Relaxed crystal structures

LaZn3N3 (P63/mmc), relaxed in r2SCAN:
{"group": "P6_3/mmc", "cell": {"a": 3.494, "c": 17.625}, "sites": [["La", "2a", 0, 0, 0], ["Zn", "4f", "1/3", "2/3", 0.1367], ["Zn", "2d", "1/3", "2/3", 0.75], ["N", "4f", "1/3", "2/3", 0.5876], ["N", "2c", "1/3", "2/3", 0.25]]}

LiZnN (F-43m), relaxed in r2SCAN:
{"group": "F-43m", "cell": {"a": 4.863}, "sites": [["Zn", "4a", 0, 0, 0], ["Li", "4b", 0.5, 0.5, 0.5], ["N", "4c", 0.25, 0.25, 0.25]]}

Li9Zn7N8 (F-43m), relaxed in r2SCAN:
{"group": "F-43m", "cell": {"a": 9.689}, "sites": [["Li", "4a", 0, 0, 0], ["Zn", "4b", 0.5, 0.5, 0.5], ["Zn", "24g", 0.0029, 0.25, 0.25], ["Li", "4c", 0.25, 0.25, 0.25], ["Li", "4d", 0.75, 0.75, 0.75], ["Li", "24f", 0.241, 0, 0], ["N", "16e", 0.1264, 0.1264, 0.1264], ["N", "16e", 0.6252, 0.6252, 0.6252]]}

Li10Zn8N9 (P31m), relaxed in r2SCAN:
{"group": "P31m", "cell": {"a": 5.936, "c": 8.401}, "sites": [["Li", "1a", 0, 0, 0], ["Zn", "2b", "1/3", "2/3", -0.0066], ["Zn", "3c", 0.3313, 0, 0.3292], ["Zn", "3c", 0.6607, 0, 0.6686], ["N", "1a", 0, 0, 0.2522], ["N", "2b", "1/3", "2/3", 0.2471], ["N", "3c", 0.3324, 0, 0.5812], ["N", "3c", 0.6595, 0, 0.9133], ["Li", "1a", 0, 0, 0.5013], ["Li", "2b", "1/3", "2/3", 0.4968], ["Li", "3c", 0.3187, 0, 0.8383], ["Li", "3c", 0.6753, 0, 0.1573]]}

Li13Zn11N12 (P3m1), relaxed in r2SCAN:
{"group": "P3m1", "cell": {"a": 6.86, "c": 8.406}, "sites": [["Li", "1a", 0, 0, 0.002], ["Zn", "3d", 0.4977, 0.5023, 1.0005], ["Zn", "1b", "1/3", "2/3", 0.3296], ["Zn", "3d", 0.8348, 0.1652, 0.3366], ["Zn", "1c", "2/3", "1/3", 0.676], ["Zn", "3d", 0.1675, 0.8325, 0.6718], ["N", "1a", 0, 0, 0.2586], ["N", "3d", 0.5004, 0.4996, 0.2521], ["N", "1b", "1/3", "2/3", 0.5824], ["N", "3d", 0.8328, 0.1672, 0.5877], ["N", "1c", "2/3", "1/3", 0.9216], ["N", "3d", 0.1687, 0.8313, 0.9178], ["Li", "1a", 0, 0, 0.5059], ["Li", "3d", 0.5001, 0.4999, 0.5026], ["Li", "1b", "1/3", "2/3", 0.8355], ["Li", "3d", 0.8398, 0.1602, 0.8435], ["Li", "1c", "2/3", "1/3", 0.1679], ["Li", "3d", 0.1597, 0.8403, 0.1623]]}

Li17Zn15N16 (Cmm2), relaxed in r2SCAN:
{"group": "Cmm2", "cell": {"a": 6.865, "b": 13.733, "c": 9.711}, "sites": [["Li", "2a", 0, 0, 0], ["Zn", "2b", 0, 0.5, 0.996], ["Zn", "4e", 0, 0.2526, 0.0029], ["Zn", "2a", 0, 0, 0.5006], ["Zn", "2b", 0, 0.5, 0.4987], ["Zn", "4e", 0, 0.2497, 0.5013], ["Zn", "8f", 0.247, 0.1254, 0.2494], ["Zn", "8f", 0.2512, 0.1238, 0.7514], ["Li", "2a", 0, 0, 0.2412], ["Li", "2b", 0, 0.5, 0.2476], ["Li", "4e", 0, 0.2512, 0.2516], ["Li", "2a", 0, 0, 0.7591], ["Li", "2b", 0, 0.5, 0.7484], ["Li", "4e", 0, 0.2492, 0.752], ["Li", "8f", 0.2386, 0.1205, 0.0003], ["Li", "8f", 0.2501, 0.1251, 0.5004], ["N", "4e", 0, 0.1282, 0.1282], ["N", "4e", 0, 0.3763, 0.1263], ["N", "4e", 0, 0.1249, 0.6254], ["N", "4e", 0, 0.3746, 0.6238], ["N", "4d", 0.2497, 0, 0.3755], ["N", "4c", 0.25, 0.25, 0.3772], ["N", "4d", 0.2533, 0, 0.8723], ["N", "4c", 0.25, 0.25, 0.8752]]}

Li14Zn12N13 (P1), relaxed in r2SCAN:
{"group": "P1", "cell": {"a": 5.942, "b": 7.674, "c": 9.083, "alpha": 85.15, "beta": 109.11, "gamma": 75.02}, "sites": [["Li", "1a", 0, 0, 0], ["Zn", "1a", 0.6117, 0.7686, 0.0733], ["Zn", "1a", 0.233, 0.5344, 0.1495], ["Zn", "1a", 0.8525, 0.3042, 0.2314], ["Zn", "1a", 0.4631, 0.0748, 0.3054], ["Zn", "1a", 0.077, 0.8491, 0.3832], ["Zn", "1a", 0.6891, 0.6188, 0.4571], ["Zn", "1a", 0.3144, 0.3828, 0.5402], ["Zn", "1a", 0.9252, 0.1566, 0.6166], ["Zn", "1a", 0.5355, 0.9251, 0.6963], ["Zn", "1a", 0.1576, 0.6917, 0.7717], ["Zn", "1a", 0.7754, 0.4642, 0.8448], ["Zn", "1a", 0.382, 0.2289, 0.9194], ["Li", "1a", 0.506, 0.4953, -0.0008], ["Li", "1a", 0.1125, 0.2578, 0.0726], ["Li", "1a", 0.7389, 0.0364, 0.1462], ["Li", "1a", 0.3317, 0.8126, 0.2201], ["Li", "1a", 0.965, 0.5771, 0.306], ["Li", "1a", 0.5788, 0.3453, 0.3829], ["Li", "1a", 0.1963, 0.115, 0.4618], ["Li", "1a", 0.8081, 0.8859, 0.5406], ["Li", "1a", 0.4236, 0.6553, 0.6144], ["Li", "1a", 0.0383, 0.4264, 0.6889], ["Li", "1a", 0.6695, 0.1867, 0.7789], ["Li", "1a", 0.2576, 0.9629, 0.852], ["Li", "1a", 0.8897, 0.7415, 0.9261], ["N", "1a", 0.2549, 0.743, -0.0003], ["N", "1a", 0.8684, 0.5177, 0.0764], ["N", "1a", 0.4847, 0.2854, 0.1531], ["N", "1a", 0.1004, 0.0578, 0.2347], ["N", "1a", 0.713, 0.8265, 0.306], ["N", "1a", 0.3278, 0.5957, 0.3832], ["N", "1a", 0.9437, 0.3673, 0.4603], ["N", "1a", 0.5605, 0.1346, 0.5386], ["N", "1a", 0.1719, 0.904, 0.615], ["N", "1a", 0.7878, 0.6764, 0.6902], ["N", "1a", 0.4074, 0.4428, 0.7679], ["N", "1a", 0.0191, 0.2175, 0.8419], ["N", "1a", 0.6276, 0.9803, 0.9217]]}

Li13Zn11N12 (P1), relaxed in r2SCAN:
{"group": "P1", "cell": {"a": 6.861, "b": 7.671, "c": 7.672, "alpha": 72.55, "beta": 77.09, "gamma": 63.44}, "sites": [["Li", "1a", 0, 0, 0], ["Zn", "1a", 0.5009, 0.0011, -0.0049], ["Zn", "1a", 0.2517, 0.4942, 0.0039], ["Zn", "1a", 0.7474, 0.5043, 0.0036], ["Zn", "1a", 0.0787, 0.167, 0.3378], ["Zn", "1a", 0.5853, 0.1685, 0.332], ["Zn", "1a", 0.3304, 0.6663, 0.3327], ["Zn", "1a", 0.8365, 0.6664, 0.332], ["Zn", "1a", 0.1679, 0.3312, 0.6706], ["Zn", "1a", 0.6659, 0.3308, 0.6693], ["Zn", "1a", 0.4165, 0.8358, 0.6672], ["Zn", "1a", 0.9142, 0.8369, 0.6638], ["Li", "1a", 0.1184, 0.24, 0.0036], ["Li", "1a", 0.6406, 0.2413, 0.0005], ["Li", "1a", 0.3595, 0.7588, 0], ["Li", "1a", 0.8823, 0.7593, -0.0019], ["Li", "1a", 0.2083, 0.4143, 0.3365], ["Li", "1a", 0.7063, 0.4191, 0.3359], ["Li", "1a", 0.4581, 0.9173, 0.3312], ["Li", "1a", 0.9597, 0.9202, 0.3201], ["Li", "1a", 0.2903, 0.5852, 0.6685], ["Li", "1a", 0.7917, 0.5821, 0.6681], ["Li", "1a", 0.5412, 0.0843, 0.6649], ["Li", "1a", 0.0399, 0.0803, 0.6805], ["N", "1a", 0.8505, 0.2141, 0.1713], ["N", "1a", 0.3545, 0.2056, 0.1686], ["N", "1a", 0.1066, 0.7014, 0.1701], ["N", "1a", 0.6024, 0.7109, 0.1678], ["N", "1a", 0.9365, 0.3751, 0.5035], ["N", "1a", 0.4362, 0.3765, 0.5011], ["N", "1a", 0.1875, 0.8748, 0.5004], ["N", "1a", 0.6879, 0.8748, 0.4978], ["N", "1a", 0.0202, 0.5426, 0.8339], ["N", "1a", 0.5204, 0.5421, 0.8341], ["N", "1a", 0.2746, 0.0424, 0.8304], ["N", "1a", 0.7679, 0.0424, 0.8297]]}

Li13Zn11N12 (P1), relaxed in PBEsol:
{"group": "P1", "cell": {"a": 6.844, "b": 7.652, "c": 7.653, "alpha": 72.55, "beta": 77.09, "gamma": 63.44}, "sites": [["Li", "1a", 0, 0, 0], ["Zn", "1a", 0.501, 0.0011, -0.0051], ["Zn", "1a", 0.2518, 0.4943, 0.0038], ["Zn", "1a", 0.7475, 0.5042, 0.0035], ["Zn", "1a", 0.0787, 0.167, 0.3376], ["Zn", "1a", 0.5854, 0.1686, 0.3318], ["Zn", "1a", 0.3305, 0.6662, 0.3326], ["Zn", "1a", 0.8366, 0.6664, 0.3319], ["Zn", "1a", 0.1679, 0.3313, 0.6705], ["Zn", "1a", 0.6659, 0.3307, 0.6693], ["Zn", "1a", 0.4167, 0.8357, 0.6671], ["Zn", "1a", 0.9142, 0.8369, 0.6638], ["Li", "1a", 0.1188, 0.2402, 0.0034], ["Li", "1a", 0.6401, 0.2416, 0.0004], ["Li", "1a", 0.3601, 0.7585, -0.0001], ["Li", "1a", 0.8821, 0.7589, -0.002], ["Li", "1a", 0.2085, 0.414, 0.3365], ["Li", "1a", 0.7063, 0.4193, 0.336], ["Li", "1a", 0.4581, 0.9173, 0.3311], ["Li", "1a", 0.9598, 0.9201, 0.3204], ["Li", "1a", 0.2904, 0.5852, 0.6685], ["Li", "1a", 0.7917, 0.5821, 0.6681], ["Li", "1a", 0.5413, 0.0843, 0.6646], ["Li", "1a", 0.0401, 0.0804, 0.68], ["N", "1a", 0.8505, 0.2141, 0.1713], ["N", "1a", 0.3545, 0.2057, 0.1684], ["N", "1a", 0.1067, 0.7013, 0.1701], ["N", "1a", 0.6025, 0.7108, 0.1676], ["N", "1a", 0.9366, 0.375, 0.5035], ["N", "1a", 0.4363, 0.3765, 0.5011], ["N", "1a", 0.1875, 0.8749, 0.5003], ["N", "1a", 0.688, 0.8748, 0.4977], ["N", "1a", 0.0202, 0.5426, 0.834], ["N", "1a", 0.5205, 0.542, 0.8341], ["N", "1a", 0.2747, 0.0424, 0.8303], ["N", "1a", 0.7679, 0.0424, 0.8296]]}

Li13Zn11N12 (Pmm2), relaxed in r2SCAN:
{"group": "Pmm2", "cell": {"a": 3.428, "b": 10.304, "c": 9.711}, "sites": [["Li", "1a", 0, 0, -0.0063], ["Zn", "2g", 0, 0.328, 0.0015], ["Zn", "1a", 0, 0, 0.4973], ["Zn", "2g", 0, 0.3335, 0.5004], ["Zn", "2h", 0.5, 0.1675, 0.248], ["Zn", "1d", 0.5, 0.5, 0.2494], ["Zn", "2h", 0.5, 0.1627, 0.7509], ["Zn", "1d", 0.5, 0.5, 0.7512], ["Li", "1a", 0, 0, 0.2375], ["Li", "2g", 0, 0.3334, 0.2505], ["Li", "1a", 0, 0, 0.7544], ["Li", "2g", 0, 0.3315, 0.7509], ["Li", "2h", 0.5, 0.1524, 0.0002], ["Li", "1d", 0.5, 0.5, 0], ["Li", "2h", 0.5, 0.1669, 0.4991], ["Li", "1d", 0.5, 0.5, 0.5007], ["N", "2g", 0, 0.1692, 0.128], ["N", "1b", 0, 0.5, 0.1249], ["N", "2g", 0, 0.1676, 0.6221], ["N", "1b", 0, 0.5, 0.6257], ["N", "1c", 0.5, 0, 0.3741], ["N", "2h", 0.5, 0.3349, 0.3764], ["N", "1c", 0.5, 0, 0.868], ["N", "2h", 0.5, 0.3328, 0.8742]]}
